Relaxed crystal structures

Tl2Ag2HfSe4 (C222), relaxed in r2SCAN+rVV10:
{"group": "C222", "cell": {"a": 6.103, "b": 13.494, "c": 6.089}, "sites": [["Tl", "4k", 0.25, 0.25, 0.7432], ["Ag", "2b", 0, 0.5, 0], ["Ag", "2d", 0, 0, 0.5], ["Hf", "2c", 0.5, 0, 0.5], ["Se", "8l", 0.2672, 0.1144, 0.2679]]}

TlInSe2 (I-4m2), no spin, relaxed in r2SCAN+rVV10:
{"group": "I-4m2", "cell": {"a": 4.009, "c": 14.277}, "sites": [["Tl", "2a", 0, 0, 0], ["In", "2c", 0, 0.5, 0.25], ["Se", "4e", 0, 0, 0.3661]]}

Tl2Zn3Se4 (C222), relaxed in r2SCAN+rVV10:
{"group": "C222", "cell": {"a": 5.707, "b": 13.646, "c": 5.697}, "sites": [["Tl", "4k", 0.25, 0.25, 0.7392], ["Zn", "2b", 0, 0.5, 0], ["Zn", "2d", 0, 0, 0.5], ["Zn", "2c", 0.5, 0, 0.5], ["Se", "8l", 0.2515, 0.1068, 0.2518]]}

Tl2Au2HfSe4 (C222), no spin, relaxed in r2SCAN+rVV10:
{"group": "C222", "cell": {"a": 6.014, "b": 13.498, "c": 6.004}, "sites": [["Tl", "4k", 0.25, 0.25, 0.7468], ["Au", "2b", 0, 0.5, 0], ["Au", "2d", 0, 0, 0.5], ["Hf", "2c", 0.5, 0, 0.5], ["Se", "8l", 0.2627, 0.115, 0.2631]]}

Tl2Hg3Se4 (C222), relaxed in r2SCAN+rVV10:
{"group": "C222", "cell": {"a": 6.027, "b": 13.959, "c": 6.009}, "sites": [["Tl", "4k", 0.25, 0.25, 0.735], ["Hg", "2b", 0, 0.5, 0], ["Hg", "2d", 0, 0, 0.5], ["Hg", "2c", 0.5, 0, 0.5], ["Se", "8l", 0.2465, 0.1224, 0.2462]]}

Tl2Cd3Se4 (C222), no spin, relaxed in r2SCAN+rVV10:
{"group": "C222", "cell": {"a": 6.041, "b": 13.932, "c": 6.03}, "sites": [["Tl", "4k", 0.25, 0.25, 0.733], ["Cd", "2b", 0, 0.5, 0], ["Cd", "2d", 0, 0, 0.5], ["Cd", "2c", 0.5, 0, 0.5], ["Se", "8l", 0.2504, 0.1177, 0.2507]]}

CdSe (F-43m), no spin, relaxed in r2SCAN+rVV10:
{"group": "F-43m", "cell": {"a": 6.102}, "sites": [["Cd", "4a", 0, 0, 0], ["Se", "4c", 0.25, 0.25, 0.25]]}
